Relaxed structures: P6/mmm YGa2(0001) on P63/mmc Cd(0001)

7 cells of YGa2(0001) on 13 of Cd(0001), with [1-540] along [7-5-20]; the film is strained by −2.4% and −2.4% in the plane and +2.6% along its normal. The learned potential PET-MAD placed the film on the substrate, for up to three pairs of terminations. DFT then relaxed up to 6 Å on each side of the interface, with the rest of the substrate held and the rest of the film rigid, and the same atoms of each slab alone.

The interface (65 Cd, 42 Ga and 21 Y atoms), relaxed in r2SCAN+rVV10:
128
Lattice="-2.9809 10.3261 0 -7.4523 -7.7446 0 0 0 38.4" pbc="T T F"
Cd -7.457 -4.303 7.324
Cd -4.476 -4.303 7.324
Cd -8.947 -1.722 7.324
Cd -5.966 -1.722 7.324
Cd -2.986 -1.722 7.324
Cd -7.457 0.86 7.324
Cd -4.476 0.86 7.324
Cd -1.495 0.86 7.324
Cd -8.947 3.441 7.324
Cd -5.966 3.441 7.324
Cd -2.986 3.441 7.324
Cd -4.476 6.023 7.324
Cd -2.986 8.605 7.324
Cd -7.455 -6.022 10.136
Cd -5.965 -3.441 10.136
Cd -7.455 -0.859 10.136
Cd -4.474 -0.859 10.136
Cd -1.493 -0.859 10.136
Cd -8.946 1.722 10.136
Cd -5.965 1.722 10.136
Cd -2.984 1.722 10.136
Cd -7.455 4.304 10.136
Cd -4.474 4.304 10.136
Cd -1.493 4.304 10.136
Cd -5.965 6.885 10.136
Cd -2.984 6.885 10.136
Cd -7.452 -4.303 12.859
Cd -4.471 -4.303 12.859
Cd -8.943 -1.721 12.859
Cd -5.962 -1.721 12.859
Cd -2.981 -1.721 12.859
Cd -7.452 0.861 12.859
Cd -4.471 0.861 12.859
Cd -1.49 0.861 12.859
Cd -8.943 3.442 12.859
Cd -5.962 3.442 12.859
Cd -2.981 3.442 12.859
Cd -4.471 6.024 12.859
Cd -2.981 8.605 12.859
Cd -9.01 1.734 15.338
Cd -5.94 1.72 15.346
Cd -7.499 -0.955 15.433
Cd -7.437 4.399 15.383
Cd -7.53 -5.912 15.465
Cd -1.554 -0.835 15.55
Cd -4.399 4.355 15.49
Cd -4.491 -0.877 15.592
Cd -2.983 6.877 15.601
Cd -5.97 -3.431 15.692
Cd -2.992 1.775 15.687
Cd -5.961 6.926 15.662
Cd -1.507 4.341 16.187
Cd -7.503 0.906 17.729
Cd -5.933 3.345 17.84
Cd -8.866 3.479 17.776
Cd -2.967 8.792 18.064
Cd -4.597 0.802 18.175
Cd -6.079 -1.674 18.3
Cd -1.388 0.965 18.276
Cd -4.394 5.96 18.343
Cd -7.285 5.837 18.409
Cd -7.241 -4.293 18.6
Cd -2.967 -1.681 18.641
Cd -9.005 -1.408 18.654
Cd -3.072 3.308 18.692
Y -6.56 -6.538 20.824
Y -7.167 0.349 20.795
Y -5.42 4.129 20.842
Y -3.126 0.778 20.928
Y -3.772 7.768 20.902
Y -4.872 -2.887 20.953
Y -1.41 4.466 21.026
Ga -7.388 2.751 22.645
Ga -0.991 -0.197 22.768
Ga -5.684 6.439 22.827
Ga -6.735 -4.264 22.883
Ga -9.091 -0.915 22.868
Ga -5.048 -0.562 22.852
Ga -9.293 1.417 22.932
Ga -5.271 1.773 22.909
Ga -3.347 3.115 22.877
Ga -6.966 -1.915 22.97
Ga -2.911 -1.548 22.976
Ga -1.21 2.133 23.002
Ga -7.59 5.07 22.979
Ga -3.555 5.458 22.977
Y -6.526 -6.604 24.982
Y -4.825 -2.903 25.003
Y -7.169 0.434 24.979
Y -3.13 0.787 24.996
Y -5.478 4.103 24.986
Y -1.424 4.478 25.013
Y -3.761 7.798 24.994
Ga -6.745 -4.253 27.049
Ga -9.087 -0.933 27.049
Ga -5.041 -0.565 27.049
Ga -0.996 -0.196 27.049
Ga -7.383 2.754 27.049
Ga -3.338 3.123 27.049
Ga -5.68 6.442 27.049
Ga -6.957 -1.917 27.068
Ga -2.912 -1.548 27.068
Ga -9.299 1.403 27.068
Ga -5.254 1.771 27.068
Ga -1.208 2.14 27.068
Ga -7.596 5.09 27.068
Ga -3.551 5.459 27.068
Y -6.53 -6.59 29.139
Y -4.827 -2.902 29.139
Y -7.169 0.417 29.139
Y -3.123 0.786 29.139
Y -5.466 4.105 29.139
Y -1.42 4.474 29.139
Y -3.762 7.793 29.139
Ga -6.747 -4.256 31.037
Ga -6.961 -1.92 31.047
Ga -2.915 -1.551 31.047
Ga -9.09 -0.937 31.037
Ga -5.044 -0.568 31.037
Ga -0.999 -0.2 31.037
Ga -9.303 1.399 31.047
Ga -5.257 1.768 31.047
Ga -1.212 2.137 31.047
Ga -7.386 2.751 31.037
Ga -3.341 3.12 31.037
Ga -7.599 5.087 31.047
Ga -3.554 5.456 31.047
Ga -5.683 6.439 31.037

The strained slab of P6/mmm YGa2(0001) alone (42 Ga and 21 Y atoms), relaxed in r2SCAN+rVV10:
63
Lattice="-2.9809 10.3261 0 -7.4523 -7.7446 0 0 0 24" pbc="T T F"
Y -6.529 -6.57 6.889
Y -4.823 -2.879 6.889
Y -7.164 0.438 6.889
Y -3.121 0.806 6.889
Y -5.463 4.126 6.889
Y -1.418 4.494 6.888
Y -3.761 7.816 6.889
Ga -6.74 -4.232 8.73
Ga -9.083 -0.912 8.729
Ga -5.037 -0.543 8.734
Ga -0.992 -0.175 8.734
Ga -7.379 2.774 8.73
Ga -3.333 3.143 8.731
Ga -5.676 6.463 8.733
Ga -6.956 -1.898 9.044
Ga -2.911 -1.53 9.047
Ga -9.298 1.421 9.046
Ga -1.207 2.159 9.045
Ga -7.595 5.108 9.044
Ga -3.549 5.477 9.044
Ga -5.253 1.79 9.051
Y -6.527 -6.563 11.002
Y -4.826 -2.881 11.002
Y -7.168 0.439 11.002
Y -3.118 0.811 11.003
Y -5.462 4.133 11.002
Y -1.415 4.5 11.002
Y -3.757 7.814 11.002
Ga -6.738 -4.229 13.076
Ga -6.951 -1.893 13.095
Ga -2.905 -1.524 13.095
Ga -9.08 -0.91 13.076
Ga -5.035 -0.542 13.076
Ga -0.989 -0.173 13.076
Ga -9.293 1.426 13.095
Ga -5.247 1.795 13.095
Ga -1.202 2.163 13.095
Ga -7.377 2.778 13.076
Ga -3.331 3.146 13.076
Ga -7.59 5.114 13.095
Ga -3.544 5.483 13.095
Ga -5.674 6.466 13.076
Y -6.524 -6.567 15.166
Y -4.82 -2.879 15.166
Y -7.163 0.441 15.166
Y -3.117 0.809 15.166
Y -5.459 4.128 15.166
Y -1.414 4.497 15.166
Y -3.756 7.816 15.166
Ga -6.741 -4.233 17.064
Ga -6.954 -1.897 17.074
Ga -2.909 -1.528 17.074
Ga -9.083 -0.914 17.064
Ga -5.038 -0.545 17.064
Ga -0.992 -0.176 17.064
Ga -9.296 1.422 17.074
Ga -5.251 1.791 17.074
Ga -1.205 2.16 17.074
Ga -7.38 2.774 17.064
Ga -3.334 3.143 17.064
Ga -7.593 5.11 17.074
Ga -3.547 5.479 17.074
Ga -5.676 6.462 17.064

The interface (65 Cd, 42 Ga and 21 Y atoms), relaxed in r2SCAN+rVV10:
128
Lattice="-2.9809 10.3261 0 -7.4523 -7.7446 0 0 0 38.4" pbc="T T F"
Cd -7.457 -4.303 7.302
Cd -4.476 -4.303 7.302
Cd -8.947 -1.722 7.302
Cd -5.966 -1.722 7.302
Cd -2.986 -1.722 7.302
Cd -7.457 0.86 7.302
Cd -4.476 0.86 7.302
Cd -1.495 0.86 7.302
Cd -8.947 3.441 7.302
Cd -5.966 3.441 7.302
Cd -2.986 3.441 7.302
Cd -4.476 6.023 7.302
Cd -2.986 8.605 7.302
Cd -7.455 -6.022 10.115
Cd -5.965 -3.441 10.115
Cd -7.455 -0.859 10.115
Cd -4.474 -0.859 10.115
Cd -1.493 -0.859 10.115
Cd -8.946 1.722 10.115
Cd -5.965 1.722 10.115
Cd -2.984 1.722 10.115
Cd -7.455 4.304 10.115
Cd -4.474 4.304 10.115
Cd -1.493 4.304 10.115
Cd -5.965 6.885 10.115
Cd -2.984 6.885 10.115
Cd -7.452 -4.303 12.837
Cd -4.471 -4.303 12.837
Cd -8.943 -1.721 12.837
Cd -5.962 -1.721 12.837
Cd -2.981 -1.721 12.837
Cd -7.452 0.861 12.837
Cd -4.471 0.861 12.837
Cd -1.49 0.861 12.837
Cd -8.943 3.442 12.837
Cd -5.962 3.442 12.837
Cd -2.981 3.442 12.837
Cd -4.471 6.024 12.837
Cd -2.981 8.605 12.837
Cd -7.492 -6.025 15.522
Cd -7.465 -0.851 15.493
Cd -8.953 1.712 15.505
Cd -5.981 1.716 15.507
Cd -2.997 1.732 15.526
Cd -7.484 4.322 15.543
Cd -4.481 4.318 15.548
Cd -1.498 4.294 15.513
Cd -3.008 6.866 15.541
Cd -5.977 -3.446 15.556
Cd -4.473 -0.858 15.552
Cd -1.525 -0.853 15.586
Cd -5.982 6.889 15.72
Cd -5.961 -1.74 18.132
Cd -8.932 3.415 18.147
Cd -5.952 3.438 18.079
Cd -2.983 8.595 18.112
Cd -8.93 -1.716 18.154
Cd -4.496 0.849 18.162
Cd -7.431 -4.346 18.291
Cd -1.527 0.852 18.333
Cd -2.966 3.46 18.256
Cd -4.46 -4.331 18.36
Cd -3.006 -1.731 18.416
Cd -7.453 0.856 18.399
Cd -4.46 6.023 18.392
Ga -7.276 -1.48 20.742
Ga -5.601 2.172 20.724
Ga -5.786 4.54 20.733
Ga -4.099 8.183 20.74
Ga -6.836 -6.169 20.81
Ga -5.124 -2.485 20.773
Ga -3.451 1.172 20.81
Ga -9.608 1.802 20.757
Ga -1.765 4.909 20.785
Ga -1.536 2.558 20.923
Ga -4.93 -4.812 21.131
Ga -3.217 -1.151 21.193
Ga -7.494 0.836 21.183
Ga -3.886 5.869 21.2
Y -7.097 -3.848 22.845
Y -3.645 3.5 22.849
Y -9.393 -0.522 22.884
Y -5.365 -0.135 22.881
Y -1.298 0.26 22.851
Y -7.717 3.163 22.878
Y -6.016 6.854 22.92
Ga -7.275 -1.509 24.835
Ga -3.868 5.867 24.842
Ga -4.947 -4.827 24.863
Ga -3.236 -1.123 24.881
Ga -9.629 1.814 24.861
Ga -5.58 2.194 24.855
Ga -1.534 2.559 24.863
Ga -6.86 -6.179 25.021
Ga -5.151 -2.49 25.046
Ga -7.493 0.83 25.037
Ga -3.449 1.21 25.015
Ga -1.738 4.888 25.044
Ga -5.788 4.52 25.055
Ga -4.089 8.207 25.052
Y -7.067 -3.839 27.014
Y -9.409 -0.52 27.014
Y -5.364 -0.151 27.014
Y -1.318 0.218 27.014
Y -7.706 3.168 27.014
Y -3.66 3.537 27.014
Y -6.002 6.856 27.014
Ga -6.855 -6.174 29.114
Ga -4.939 -4.823 29.103
Ga -5.152 -2.486 29.114
Ga -7.281 -1.503 29.103
Ga -3.235 -1.135 29.103
Ga -7.494 0.833 29.114
Ga -3.449 1.202 29.114
Ga -9.623 1.816 29.103
Ga -5.577 2.184 29.103
Ga -1.532 2.553 29.103
Ga -5.791 4.521 29.114
Ga -1.745 4.89 29.114
Ga -3.874 5.872 29.103
Ga -4.087 8.209 29.114
Y -7.073 -3.839 31.087
Y -9.415 -0.52 31.087
Y -5.37 -0.151 31.087
Y -1.324 0.218 31.087
Y -7.712 3.168 31.087
Y -3.667 3.537 31.087
Y -6.009 6.856 31.087

The strained slab of P6/mmm YGa2(0001) alone (42 Ga and 21 Y atoms), relaxed in r2SCAN+rVV10:
63
Lattice="-2.9809 10.3261 0 -7.4523 -7.7446 0 0 0 24" pbc="T T F"
Ga -6.85 -6.177 6.883
Ga -4.945 -4.816 6.907
Ga -5.146 -2.489 6.88
Ga -7.287 -1.497 6.909
Ga -3.241 -1.128 6.908
Ga -7.489 0.83 6.887
Ga -3.443 1.199 6.883
Ga -9.629 1.823 6.909
Ga -5.584 2.191 6.91
Ga -1.538 2.56 6.909
Ga -5.785 4.518 6.88
Ga -1.74 4.886 6.884
Ga -3.881 5.879 6.906
Ga -4.082 8.206 6.879
Y -7.069 -3.836 8.802
Y -9.413 -0.517 8.801
Y -5.365 -0.149 8.802
Y -1.321 0.22 8.802
Y -7.708 3.172 8.802
Y -3.663 3.541 8.802
Y -6.005 6.859 8.802
Ga -6.856 -6.173 10.867
Ga -5.152 -2.485 10.868
Ga -7.495 0.834 10.864
Ga -3.449 1.203 10.866
Ga -5.791 4.522 10.867
Ga -1.746 4.891 10.867
Ga -4.088 8.21 10.867
Ga -4.943 -4.819 11.021
Ga -7.285 -1.499 11.022
Ga -3.24 -1.131 11.022
Ga -9.627 1.82 11.023
Ga -5.582 2.189 11.023
Ga -1.536 2.557 11.022
Ga -3.878 5.877 11.022
Y -7.072 -3.833 13.017
Y -9.414 -0.514 13.017
Y -5.368 -0.145 13.017
Y -1.323 0.223 13.017
Y -7.71 3.174 13.017
Y -3.665 3.542 13.017
Y -6.007 6.862 13.017
Ga -6.86 -6.169 15.117
Ga -4.943 -4.817 15.106
Ga -5.157 -2.481 15.117
Ga -7.285 -1.498 15.106
Ga -3.24 -1.129 15.106
Ga -7.499 0.838 15.117
Ga -3.453 1.207 15.117
Ga -9.628 1.821 15.106
Ga -5.582 2.19 15.106
Ga -1.537 2.559 15.106
Ga -5.795 4.526 15.117
Ga -1.75 4.895 15.117
Ga -3.879 5.878 15.106
Ga -4.092 8.214 15.117
Y -7.078 -3.833 17.09
Y -9.42 -0.514 17.09
Y -5.375 -0.145 17.09
Y -1.329 0.223 17.09
Y -7.717 3.174 17.09
Y -3.671 3.542 17.09
Y -6.014 6.862 17.09
